Relaxed structures from a DFT study of Si on Hf's site in a stack of amorphous HfO2 between Pt(111) electrodes

They can include metastable forms and reference structures, such as a clean host or a free molecule. Learned potentials proposed many of the starting structures, and made any amorphous part.

A periodic cell (Hf45O92Pt75Si), relaxed in r2SCAN:
213
Lattice="10.0476 0 0 0.3865 10.0402 0 -0.5314 -0.224 28.2501" pbc="T T T"
Pt 2.75 3.144 0.037
Pt 4.278 8.518 0.011
Pt 9.801 9.942 0.024
Pt 5.402 3.809 0.144
Pt 6.272 6.435 0.102
Pt 9.034 7.323 0.058
Pt 7.053 9.329 0.056
Pt 4.593 1.203 0.171
Pt 3.574 5.855 0.175
Pt 9.781 4.183 2.18
Pt 6.266 0.866 2.31
Pt 8.968 1.505 2.255
Pt 7.062 3.542 2.278
Pt 7.818 6.176 2.307
Pt 5.875 8.173 2.278
Pt 8.559 8.867 2.315
Pt 3.491 0.107 2.392
Pt 1.57 2.117 2.364
Pt 4.265 2.819 2.443
Pt 2.379 4.815 2.385
Pt 5.083 5.494 2.443
Pt 0.48 6.819 2.351
Pt 3.159 7.521 2.383
Pt 1.207 9.479 2.387
Pt 8.612 3.09 4.506
Pt 5.504 9.749 4.531
Pt 7.827 0.377 4.567
Pt 0.434 1.087 4.623
Pt 3.128 1.733 4.649
Pt 5.901 2.399 4.553
Pt 1.21 3.805 4.609
Pt 6.674 5.071 4.584
Pt 9.363 5.744 4.612
Pt 4.723 7.107 4.637
Pt 7.424 7.723 4.604
Pt 3.904 4.436 4.674
Pt 1.978 6.458 4.69
Pt 10.081 8.408 4.663
Pt 2.72 9.094 4.681
Pt 4.771 1.268 6.767
Pt 7.486 1.968 6.783
Pt 5.531 3.957 6.795
Pt 4.381 8.69 6.84
Pt 7.095 9.316 6.832
Pt 9.381 -0.008 6.925
Pt 2.006 0.65 6.923
Pt 0.082 2.709 6.891
Pt 2.768 3.346 6.883
Pt 8.221 4.685 6.854
Pt 3.576 6.013 6.917
Pt 6.274 6.635 6.903
Pt 8.995 7.35 6.947
Pt 0.854 5.356 7.036
Pt 1.6 8.034 7.01
Pt 4.397 2.799 9.007
Pt 6.345 0.858 9.103
Pt 7.093 3.486 9.092
Pt 3.299 7.626 9.144
Pt 3.674 0.212 9.159
Pt 9.029 1.548 9.22
Pt 1.681 2.268 9.171
Pt 2.43 4.962 9.234
Pt 5.27 5.503 9.16
Pt 7.889 6.332 9.226
Pt 5.965 8.271 9.213
Pt 9.709 4.261 9.296
Pt 1.364 9.66 9.332
Pt 0.537 7.014 9.373
Pt 8.623 8.948 9.358
O 5.236 4.859 11.181
O 9.216 4.47 11.276
O 2.807 5.106 11.287
Hf 3.821 3.177 11.529
O 1.298 9.795 11.498
O 0.507 6.97 11.576
Hf 4.397 6.796 11.65
Hf 8.902 0.744 11.792
O 3.627 1.033 11.856
Hf 7.144 4.145 11.856
O 5.625 8.396 11.995
O 7.011 0.06 12.136
Hf 7.666 8.007 12.11
Hf 0.948 4.927 12.25
O 2.813 7.824 12.246
Si 1.171 8.333 12.349
O 7.122 6.096 12.41
O 8.015 2.416 12.457
O 2.083 3.072 12.592
O 5.441 2.838 12.657
O 9.486 8.858 12.77
Hf 5.151 0.298 13.054
O 0.061 1.514 13.236
Hf 2.032 1.129 13.315
O 4.617 6.409 13.608
O 1.755 5.95 13.764
O 9.909 4.322 13.877
O 7.109 4.171 14.017
O 1.46 8.746 13.974
O 7.547 7.877 14.141
O 3.892 1.672 14.301
O 4.234 9.25 14.275
Hf 8.729 2.719 14.404
Hf 6.463 6.114 14.614
Hf 3.074 7.435 14.551
O 6.282 0.878 14.712
Hf 5.503 2.89 14.848
Hf 9.403 8.753 15.068
O 1.779 1.135 15.318
O 8.852 0.862 15.354
Hf 0.797 5.237 15.549
O 9.994 6.935 15.482
O 4.963 4.603 15.603
O 2.647 5.91 16.003
Hf 3.611 0.245 16.103
O 7.304 2.866 16.13
O 9.829 3.321 16.127
O 5.361 7.05 16.127
O 7.615 5.959 16.295
O 3.099 8.4 16.404
O 4.837 1.911 16.642
O 8.007 8.86 16.569
O 0.521 9.272 16.724
Hf 6.993 0.783 16.769
Hf 0.385 1.344 16.857
Hf 4.21 5.679 17.254
Hf 8.3 4.417 17.38
O 5.708 9.53 17.359
Hf 6.758 7.628 17.587
O 2.119 0.482 17.702
O 0.245 5.188 17.689
O 8.718 1.177 17.91
Hf 1.776 8.386 17.97
O 6.019 4.411 18.09
O 3.241 4.028 18.177
Hf 4.827 2.776 18.471
O 0.913 2.655 18.589
O 2.537 6.488 18.62
O 6.537 1.563 18.81
O 5.106 6.848 18.77
O 7.832 6.176 18.868
O 8.307 3.72 19.22
O 4.079 1.104 19.326
Hf 1.442 4.596 19.272
O 7.357 8.573 19.444
O 0.326 7.992 19.513
Hf 2.112 1.297 19.645
O 2.781 8.917 19.669
Hf 8.592 1.807 19.865
O 0.233 0.53 19.984
Hf 5.744 0.069 20.061
Hf 6.593 4.763 20.099
Hf 3.719 7.119 20.308
O 4.951 3.573 20.364
Hf 8.724 7.301 20.384
O 2.275 2.986 20.8
O 0.1 5.384 20.845
O 2.629 5.446 20.983
O 7.425 0.725 21.1
O 5.062 8.584 21.221
Hf 1.242 9.039 21.203
O 5.106 5.875 21.345
O 7.312 3.301 21.374
O 9.676 2.533 21.526
O 7.663 5.86 21.52
O 2.325 0.512 21.646
O 5.036 1.093 21.711
Hf 3.795 3.962 22.005
O 0.007 7.695 22.087
O 2.615 7.737 22.061
O 7.749 8.353 22.243
Hf 8.93 4.275 22.317
Hf 6.195 7.167 22.466
Hf 1.34 6.113 22.627
Hf 6.646 1.85 22.738
Hf 1.146 1.921 22.704
O 0.105 0.078 22.792
Hf 3.89 -0.122 22.895
O 0.937 4.073 23.035
O 2.995 2.569 23.34
O 5.474 3.572 23.258
O 3.018 5.248 23.683
O 9.385 5.767 23.666
Hf 9.169 8.864 23.731
O 5.158 8.303 23.832
O 8.003 3.21 23.932
O 7.825 0.642 23.957
O 5.182 0.922 24.112
O 6.307 6.049 24.116
O 2.508 0.013 24.387
O 0.856 7.583 24.618
O 0.678 2.311 24.743
Hf 2.288 3.796 24.885
Hf 6.159 4.286 25.072
O 8.055 7.761 25.174
Hf 8.883 1.752 25.34
O -0.358 -0.12 25.502
Hf 9.379 6.184 25.574
Hf 5.86 7.638 25.587
O 4.245 3.303 25.692
Hf 1.911 8.969 25.656
Hf 5.045 1.35 25.99
O 0.981 4.981 25.993
O 6.819 2.252 26.062
O 7.975 4.777 26.074
O 3.784 8.154 26.215
O 6.238 9.51 26.329
O 5.445 5.819 26.385
Pt -0.389 2.282 28.054
Pt 7.895 4.464 28.14
Pt 0.504 4.964 28.116
Pt 1.47 0.3 28.2
Pt 7.002 1.831 28.235
Pt 1.077 7.683 28.224

A periodic cell (Hf45O92Pt75Si), relaxed in r2SCAN:
213
Lattice="10.0476 0 0 0.3865 10.0402 0 -0.5314 -0.224 28.2501" pbc="T T T"
Pt 2.73 3.144 0.023
Pt 9.019 7.318 0.045
Pt 7.047 9.323 0.042
Pt 9.782 9.939 0.023
Pt 5.388 3.802 0.137
Pt 6.252 6.43 0.098
Pt 4.571 1.197 0.152
Pt 3.558 5.853 0.174
Pt 9.748 4.162 2.186
Pt 6.24 0.85 2.296
Pt 8.942 1.49 2.259
Pt 1.543 2.1 2.345
Pt 7.029 3.526 2.282
Pt 7.798 6.159 2.298
Pt 0.46 6.8 2.337
Pt 5.849 8.16 2.268
Pt 8.531 8.849 2.308
Pt 3.472 0.095 2.374
Pt 4.24 2.802 2.421
Pt 2.353 4.793 2.385
Pt 5.061 5.485 2.44
Pt 3.135 7.507 2.369
Pt 1.188 9.464 2.368
Pt 5.859 2.372 4.541
Pt 8.571 3.067 4.511
Pt 5.463 9.713 4.528
Pt 7.791 0.356 4.555
Pt 0.405 1.074 4.612
Pt 3.096 1.727 4.626
Pt 1.169 3.781 4.606
Pt 6.645 5.053 4.577
Pt 9.332 5.724 4.61
Pt 4.676 7.087 4.649
Pt 7.394 7.703 4.591
Pt 10.068 8.393 4.63
Pt 3.874 4.428 4.658
Pt 1.952 6.433 4.684
Pt 2.705 9.082 4.665
Pt 4.717 1.24 6.745
Pt 7.432 1.939 6.778
Pt 5.496 3.929 6.775
Pt 7.038 9.297 6.816
Pt 9.328 -0.024 6.899
Pt 1.96 0.65 6.899
Pt 0.029 2.682 6.907
Pt 2.724 3.335 6.863
Pt 8.179 4.657 6.86
Pt 6.235 6.623 6.873
Pt 8.953 7.342 6.912
Pt 4.308 8.654 6.894
Pt 0.81 5.331 7.02
Pt 3.527 6.009 6.956
Pt 1.578 8.019 6.976
Pt 4.339 2.781 8.987
Pt 3.594 0.23 9.134
Pt 6.263 0.823 9.095
Pt 7.059 3.449 9.112
Pt 5.213 5.458 9.106
Pt 1.623 2.252 9.183
Pt 2.387 4.932 9.215
Pt 7.803 6.284 9.204
Pt 5.872 8.232 9.209
Pt 1.204 9.668 9.241
Pt 8.929 1.525 9.255
Pt 9.677 4.223 9.313
Pt 0.387 6.967 9.264
Pt 3.131 7.67 9.262
Pt 8.513 8.923 9.372
O 5.285 4.795 11.14
O 2.855 5.086 11.243
O 0.384 6.999 11.343
O 1.173 9.667 11.296
O 9.296 4.483 11.356
O 2.935 7.808 11.387
Hf 3.875 3.172 11.534
Hf 4.666 6.771 11.582
Hf 9.023 0.695 11.83
Hf 7.208 4.119 11.832
O 3.73 1.024 11.945
Hf 7.871 7.956 12.137
O 5.784 8.41 12.051
Hf 1.02 5.034 12.206
Si 1.372 8.171 12.235
O 7.205 -0.035 12.305
O 7.017 6.115 12.383
O 8.083 2.401 12.474
O 5.511 2.89 12.702
O 2.196 3.163 12.651
O 9.733 8.77 12.954
Hf 5.273 0.232 13.117
O 0.183 1.578 13.202
O 1.696 6.71 13.293
Hf 2.149 1.166 13.378
O 2.154 9.069 13.506
O 4.59 6.475 13.57
O 7.281 4.212 14.013
O 0.138 4.48 13.973
O 7.687 7.786 14.171
O 3.998 1.607 14.372
Hf 8.889 2.783 14.368
O 4.57 9.164 14.478
Hf 6.491 6.104 14.602
Hf 3.193 7.563 14.587
O 6.393 0.886 14.748
Hf 5.608 2.88 14.833
Hf 9.357 8.823 15.136
O 8.942 0.923 15.32
O 1.854 1.185 15.373
O 5.068 4.623 15.549
O 0.268 7.151 15.557
Hf 0.795 5.323 15.762
O 2.709 5.811 15.765
O 7.352 2.887 16.119
O 5.396 7.041 16.123
Hf 3.698 0.266 16.179
O 9.844 3.374 16.161
O 7.713 5.992 16.274
O 3.093 8.397 16.436
O 7.98 8.901 16.583
O 4.931 1.931 16.668
Hf 7.011 0.843 16.814
O 0.516 9.375 16.763
Hf 0.434 1.399 16.883
Hf 4.22 5.671 17.21
Hf 8.251 4.398 17.378
O 5.718 9.55 17.441
Hf 6.761 7.627 17.619
O 2.151 0.497 17.729
O 0.224 5.23 17.731
O 8.728 1.259 17.903
Hf 1.743 8.418 17.99
O 3.26 4.044 18.122
O 6.029 4.428 18.069
Hf 4.823 2.797 18.506
O 2.53 6.485 18.549
O 0.939 2.69 18.6
O 5.084 6.861 18.724
O 6.549 1.596 18.839
O 7.805 6.183 18.881
O 8.326 3.738 19.228
O 4.084 1.119 19.33
Hf 1.462 4.612 19.339
O 7.38 8.579 19.441
O 0.325 7.982 19.513
Hf 2.117 1.318 19.663
O 2.782 8.912 19.669
O 0.239 0.517 19.938
Hf 8.604 1.82 19.891
Hf 5.755 0.071 20.059
Hf 6.629 4.752 20.117
Hf 3.729 7.134 20.291
O 4.975 3.592 20.374
Hf 8.728 7.298 20.411
O 2.326 3.038 20.757
O 0.118 5.389 20.842
O 2.647 5.478 20.976
O 7.442 0.714 21.106
O 5.067 8.586 21.197
Hf 1.245 9.049 21.205
O 5.127 5.896 21.318
O 7.349 3.273 21.367
O 9.739 2.538 21.503
O 7.681 5.839 21.537
O 2.319 0.536 21.638
O 5.049 1.091 21.704
Hf 3.811 3.984 22.029
O 0.016 7.699 22.084
O 2.624 7.756 22.059
O 7.758 8.338 22.21
Hf 8.958 4.262 22.336
Hf 6.199 7.167 22.467
Hf 1.348 6.136 22.676
O 0.091 0.092 22.77
Hf 6.652 1.839 22.754
Hf 1.155 1.915 22.751
Hf 3.891 -0.115 22.894
O 0.962 4.077 23.035
O 3.008 2.579 23.328
O 5.502 3.581 23.253
O 3.042 5.253 23.683
O 9.402 5.767 23.666
Hf 9.171 8.86 23.735
O 5.169 8.317 23.816
O 8.067 3.172 23.907
O 7.806 0.618 23.968
O 5.164 0.934 24.108
O 6.3 6.054 24.112
O 2.482 0.023 24.351
O 0.886 7.572 24.584
O 0.699 2.309 24.764
Hf 2.3 3.799 24.909
Hf 6.143 4.298 25.098
O 8.065 7.756 25.15
Hf 8.888 1.74 25.349
O -0.346 -0.131 25.463
Hf 9.381 6.179 25.594
Hf 5.853 7.642 25.585
Hf 1.92 8.963 25.648
O 4.244 3.305 25.683
Hf 5.062 1.349 26
O 6.82 2.276 26.025
O 0.99 4.988 25.962
O 7.966 4.782 26.053
O 3.795 8.161 26.184
O 6.25 9.512 26.306
O 5.425 5.821 26.374
Pt -0.407 2.281 28.038
Pt 7.884 4.458 28.137
Pt 0.488 4.973 28.128
Pt 1.45 0.294 28.179
Pt 6.992 1.826 28.236
Pt 1.061 7.684 28.186
Pt 3.735 8.288 28.24

A periodic cell (Hf45O92Pt75Si), relaxed in r2SCAN:
213
Lattice="10.0476 0 0 0.3865 10.0402 0 -0.5314 -0.224 28.2501" pbc="T T T"
Pt 2.739 3.139 0.018
Pt 9.023 7.313 0.049
Pt 7.048 9.319 0.044
Pt 9.79 9.934 0.009
Pt 5.394 3.796 0.129
Pt 6.262 6.425 0.1
Pt 4.578 1.191 0.152
Pt 3.567 5.848 0.171
Pt 8.957 1.485 2.245
Pt 9.768 4.16 2.18
Pt 6.256 0.844 2.292
Pt 1.561 2.099 2.34
Pt 7.05 3.524 2.268
Pt 7.816 6.157 2.298
Pt 0.477 6.795 2.336
Pt 5.871 8.152 2.271
Pt 8.549 8.845 2.306
Pt 3.49 0.088 2.373
Pt 4.26 2.8 2.416
Pt 2.371 4.788 2.383
Pt 5.079 5.477 2.435
Pt 3.154 7.499 2.368
Pt 1.204 9.46 2.357
Pt 7.817 0.35 4.547
Pt 5.887 2.37 4.528
Pt 8.597 3.063 4.501
Pt 5.493 9.708 4.523
Pt 0.429 1.07 4.595
Pt 3.125 1.726 4.615
Pt 1.195 3.778 4.608
Pt 6.673 5.046 4.567
Pt 9.362 5.719 4.605
Pt 4.71 7.079 4.641
Pt 7.428 7.695 4.602
Pt 10.093 8.385 4.626
Pt 2.729 9.074 4.648
Pt 3.9 4.425 4.659
Pt 1.979 6.427 4.681
Pt 4.752 1.238 6.733
Pt 7.462 1.933 6.763
Pt 5.53 3.92 6.765
Pt 8.216 4.657 6.848
Pt 7.075 9.286 6.816
Pt 9.357 -0.03 6.879
Pt 1.994 0.655 6.868
Pt 0.06 2.685 6.897
Pt 2.759 3.332 6.861
Pt 3.561 5.998 6.948
Pt 6.27 6.608 6.875
Pt 8.998 7.332 6.925
Pt 4.354 8.65 6.864
Pt 0.848 5.327 7.032
Pt 1.615 8.019 6.957
Pt 4.375 2.763 8.98
Pt 3.632 0.206 9.103
Pt 6.3 0.809 9.086
Pt 7.095 3.438 9.088
Pt 5.251 5.436 9.101
Pt 8.969 1.523 9.222
Pt 1.658 2.26 9.166
Pt 2.409 4.925 9.24
Pt 7.85 6.285 9.204
Pt 3.215 7.624 9.201
Pt 5.927 8.215 9.211
Pt 1.244 9.681 9.187
Pt 9.698 4.239 9.315
Pt 0.449 6.972 9.296
Pt 8.565 8.912 9.373
O 5.302 4.717 11.125
O 9.254 4.552 11.317
O 2.89 5.077 11.275
O 1.212 9.769 11.308
O 3.058 7.839 11.36
Hf 3.841 3.131 11.525
Hf 4.748 6.696 11.615
O 0.594 7.038 11.569
Hf 8.921 0.738 11.831
Hf 7.22 4.157 11.829
O 3.61 0.995 11.92
Si 1.584 8.3 11.975
O 6.98 0.122 12.075
O 5.673 8.442 12.11
Hf 7.712 8.096 12.169
Hf 1.042 4.975 12.257
O 6.937 6.175 12.311
O 8.052 2.442 12.477
O 2.135 3.102 12.636
O 5.444 2.792 12.697
O 9.395 9.028 12.97
Hf 5.175 0.314 13.096
O 0.108 1.544 13.236
Hf 2.059 1.141 13.364
O 1.977 8.761 13.505
O 4.592 6.433 13.587
O 1.867 6.038 13.728
O -0.072 4.382 13.885
O 7.15 4.229 13.988
O 7.558 7.805 14.183
O 3.9 1.656 14.381
Hf 8.776 2.765 14.409
O 4.41 9.207 14.424
Hf 6.434 6.112 14.636
O 6.349 0.917 14.723
Hf 3.185 7.434 14.671
Hf 5.533 2.898 14.846
Hf 9.294 8.81 15.105
O 1.772 1.065 15.343
O 8.875 0.916 15.375
O 0.097 7.07 15.432
Hf 0.823 5.308 15.545
O 4.994 4.619 15.595
O 2.679 5.879 16.025
O 7.335 2.925 16.126
O 9.868 3.362 16.128
O 5.307 7.056 16.127
Hf 3.632 0.257 16.16
O 7.62 6.013 16.306
O 3.066 8.422 16.456
O 7.936 8.909 16.575
O 4.9 1.923 16.666
O 0.488 9.309 16.744
Hf 6.983 0.851 16.806
Hf 0.378 1.371 16.878
Hf 4.221 5.651 17.307
Hf 8.325 4.464 17.383
O 5.688 9.551 17.442
Hf 6.724 7.646 17.622
O 2.099 0.512 17.733
O 0.242 5.249 17.669
O 8.703 1.212 17.923
Hf 1.727 8.406 18.002
O 5.973 4.438 18.101
O 3.222 4.017 18.188
Hf 4.806 2.778 18.511
O 0.875 2.693 18.62
O 2.526 6.491 18.635
O 6.527 1.593 18.84
O 5.085 6.88 18.772
O 7.808 6.184 18.878
O 8.29 3.735 19.203
O 4.055 1.112 19.341
Hf 1.425 4.628 19.306
O 7.357 8.576 19.447
O 0.306 7.993 19.529
Hf 2.086 1.331 19.666
O 2.76 8.924 19.683
Hf 8.587 1.828 19.891
O 0.218 0.529 19.973
Hf 5.734 0.068 20.057
Hf 6.6 4.754 20.112
Hf 3.699 7.139 20.328
O 4.955 3.578 20.389
Hf 8.713 7.299 20.414
O 2.286 3.027 20.795
O 0.079 5.392 20.837
O 2.61 5.477 21.012
O 7.423 0.717 21.103
O 5.056 8.588 21.216
Hf 1.229 9.057 21.217
O 5.096 5.885 21.341
O 7.334 3.282 21.362
O 9.701 2.542 21.526
O 7.652 5.846 21.536
O 2.309 0.538 21.651
O 5.032 1.087 21.707
Hf 3.787 3.986 22.025
O 0.005 7.702 22.096
O 2.615 7.77 22.086
O 7.744 8.341 22.227
Hf 8.937 4.275 22.335
Hf 6.185 7.165 22.471
Hf 6.637 1.843 22.742
Hf 1.145 1.93 22.74
Hf 1.337 6.138 22.686
O 0.089 0.094 22.795
Hf 3.878 -0.123 22.893
O 0.939 4.088 23.044
O 2.993 2.588 23.348
O 5.482 3.578 23.253
O 3.022 5.262 23.709
O 9.381 5.775 23.674
Hf 9.159 8.864 23.739
O 5.155 8.309 23.828
O 8.02 3.196 23.922
O 7.804 0.631 23.962
O 5.163 0.927 24.105
O 6.298 6.051 24.118
O 2.492 0.026 24.376
O 0.872 7.573 24.6
O 0.679 2.317 24.761
Hf 2.294 3.801 24.916
Hf 6.151 4.287 25.081
O 8.054 7.76 25.165
Hf 8.876 1.744 25.345
O -0.362 -0.128 25.483
Hf 9.371 6.184 25.595
Hf 5.848 7.635 25.588
O 4.246 3.304 25.692
Hf 1.913 8.967 25.652
Hf 5.047 1.342 25.99
O 6.814 2.258 26.042
O 0.976 4.988 25.983
O 7.97 4.774 26.064
O 3.785 8.152 26.196
O 6.241 9.507 26.313
O 5.434 5.813 26.381
Pt -0.397 2.277 28.042
Pt 7.89 4.452 28.136
Pt 0.496 4.966 28.124
Pt 1.458 0.29 28.179
Pt 6.999 1.819 28.228
Pt 1.065 7.677 28.196
Pt 3.736 8.283 28.247

A periodic cell (Hf45O92Pt75Si), relaxed in r2SCAN:
213
Lattice="10.0476 0 0 0.3865 10.0402 0 -0.5314 -0.224 28.2501" pbc="T T T"
Pt 9.004 7.329 0.036
Pt 5.398 3.803 0.111
Pt 3.56 5.848 0.127
Pt 6.249 6.44 0.082
Pt 7.047 9.343 0.055
Pt 4.583 1.202 0.156
Pt 9.767 4.188 2.131
Pt 8.946 1.513 2.22
Pt 6.241 0.866 2.321
Pt 1.562 2.122 2.296
Pt 7.033 3.543 2.262
Pt 2.375 4.816 2.348
Pt 7.791 6.183 2.29
Pt 0.452 6.821 2.309
Pt 3.143 7.507 2.321
Pt 5.857 8.177 2.273
Pt 8.53 8.873 2.309
Pt 1.183 9.476 2.335
Pt 3.469 0.097 2.355
Pt 4.255 2.824 2.412
Pt 5.073 5.501 2.402
Pt 0.414 1.073 4.542
Pt 8.577 3.1 4.455
Pt 1.189 3.788 4.536
Pt 5.472 9.752 4.534
Pt 7.798 0.397 4.574
Pt 3.12 1.738 4.599
Pt 5.893 2.407 4.567
Pt 3.877 4.431 4.633
Pt 6.635 5.085 4.571
Pt 9.316 5.747 4.568
Pt 1.933 6.449 4.623
Pt 4.673 7.101 4.61
Pt 7.373 7.736 4.621
Pt 10.037 8.417 4.607
Pt 2.705 9.086 4.605
Pt 1.993 0.659 6.836
Pt 4.752 1.3 6.763
Pt 7.441 2.003 6.823
Pt 0.035 2.716 6.754
Pt 5.458 4.002 6.779
Pt 8.135 4.73 6.841
Pt 4.345 8.701 6.827
Pt 9.34 0.003 6.885
Pt 2.706 3.315 6.853
Pt 0.748 5.361 6.921
Pt 3.491 6.014 6.865
Pt 6.188 6.668 6.915
Pt 8.904 7.405 6.904
Pt 1.587 8.046 6.879
Pt 7.041 9.365 6.874
Pt 8.889 1.768 9.045
Pt 4.316 2.874 8.996
Pt 3.614 0.264 9.113
Pt 1.64 2.329 9.098
Pt 6.943 3.612 9.122
Pt 2.297 5.029 9.098
Pt 3.235 7.654 9.147
Pt 6.244 0.937 9.19
Pt 9.539 4.558 9.246
Pt 5.154 5.615 9.184
Pt 0.401 7.109 9.18
Pt 1.302 9.616 9.172
Pt 7.77 6.533 9.302
Pt 5.865 8.37 9.261
Pt 8.561 9.116 9.479
O 0.267 2.115 10.569
O 2.462 4.883 11.097
O 5.033 4.943 11.269
O 9.076 4.624 11.362
Hf 3.711 3.227 11.537
O 1.324 9.723 11.538
Hf 9.147 0.888 11.706
Hf 4.912 6.993 11.727
Hf 7.033 4.108 11.82
O 3.569 1.079 11.933
O 0.29 7.17 11.928
O 3.014 7.72 12.124
Hf 8.149 7.777 12.1
O 6.156 8.654 12.213
Hf 0.844 4.962 12.317
O 6.889 6.151 12.325
Si 1.48 8.277 12.284
O 7.899 2.294 12.413
O 5.368 2.869 12.675
O 2.134 3.166 12.824
O 8.952 9.411 12.945
Hf 5.084 0.349 13.138
O 0.1 1.626 13.298
Hf 2.052 1.213 13.407
O 4.741 6.573 13.689
O 1.788 5.967 13.773
O 1.467 8.713 13.883
O 7.139 4.168 13.972
O 9.867 4.386 13.973
O 8.096 7.402 14.117
O 4.204 9.28 14.269
O 3.908 1.674 14.419
Hf 8.727 2.712 14.407
O 6.361 0.889 14.602
Hf 3.089 7.374 14.589
Hf 6.567 6.076 14.656
Hf 5.526 2.9 14.86
Hf 9.481 8.781 15.08
O 8.879 0.878 15.399
O 1.786 1.106 15.376
O 5.057 4.618 15.602
Hf 0.842 5.262 15.626
O 0.294 7.083 15.766
O 2.755 5.802 15.982
O 7.321 2.86 16.107
O 9.838 3.305 16.145
Hf 3.623 0.222 16.184
O 5.47 7.02 16.165
O 7.739 5.921 16.331
O 3.119 8.355 16.41
O 7.99 8.843 16.464
O 4.947 1.873 16.656
Hf 7.029 0.787 16.773
O 0.52 9.349 16.792
Hf 0.41 1.368 16.905
Hf 4.284 5.644 17.29
Hf 8.35 4.362 17.408
O 5.741 9.509 17.355
Hf 6.826 7.605 17.614
O 2.174 0.471 17.714
O 0.281 5.137 17.728
O 8.711 1.215 17.921
Hf 1.74 8.322 17.954
O 6.041 4.386 18.102
O 3.287 3.987 18.172
Hf 4.855 2.737 18.505
O 0.946 2.635 18.609
O 2.573 6.433 18.612
O 6.561 1.534 18.839
O 5.142 6.856 18.773
O 7.848 6.145 18.899
O 4.106 1.058 19.333
O 8.338 3.696 19.256
Hf 1.489 4.566 19.313
O 7.421 8.569 19.43
O 0.337 7.939 19.508
O 2.775 8.867 19.639
Hf 2.137 1.267 19.656
O 0.247 0.489 19.949
Hf 8.609 1.778 19.904
Hf 5.777 0.033 20.078
Hf 6.631 4.719 20.122
Hf 3.737 7.099 20.304
O 4.986 3.537 20.383
Hf 8.746 7.259 20.414
O 2.326 2.97 20.788
O 0.131 5.36 20.856
O 2.659 5.428 20.998
O 7.451 0.685 21.128
O 5.081 8.556 21.206
Hf 1.255 9.01 21.19
O 5.132 5.85 21.336
O 7.349 3.246 21.383
O 9.735 2.504 21.517
O 7.687 5.81 21.543
O 2.337 0.484 21.631
O 5.057 1.062 21.713
Hf 3.818 3.941 22.025
O 0.031 7.669 22.086
O 2.637 7.723 22.057
O 7.767 8.308 22.211
Hf 8.966 4.233 22.331
Hf 6.21 7.131 22.466
Hf 1.176 1.884 22.731
Hf 1.363 6.094 22.657
O 0.107 0.059 22.766
Hf 6.658 1.817 22.76
Hf 3.9 -0.153 22.889
O 0.968 4.044 23.043
O 3.02 2.545 23.344
O 5.504 3.551 23.265
O 3.044 5.222 23.695
O 9.409 5.74 23.663
Hf 9.184 8.841 23.722
O 5.177 8.283 23.817
O 8.063 3.157 23.919
O 7.817 0.596 23.965
O 5.173 0.896 24.112
O 6.318 6.03 24.114
O 2.488 -0.003 24.343
O 0.881 7.553 24.594
O 0.704 2.278 24.751
Hf 2.299 3.768 24.906
Hf 6.147 4.277 25.092
O 8.067 7.745 25.151
Hf 8.897 1.722 25.337
O -0.342 -0.153 25.466
Hf 9.382 6.169 25.575
Hf 5.873 7.626 25.58
Hf 1.923 8.946 25.638
O 4.254 3.286 25.69
Hf 5.061 1.329 25.991
O 6.821 2.251 26.027
O 7.962 4.776 26.049
O 0.985 4.971 25.969
O 3.806 8.16 26.183
O 6.257 9.497 26.319
O 5.42 5.814 26.364
Pt -0.395 2.283 27.999
Pt 7.877 4.464 28.118
Pt 0.483 4.951 28.087
Pt 1.459 0.3 28.158
Pt 7.007 1.832 28.217
Pt 2.215 2.923 28.22
Pt 1.054 7.676 28.186
Pt 3.729 8.299 28.23
Pt 9.257 9.725 28.245
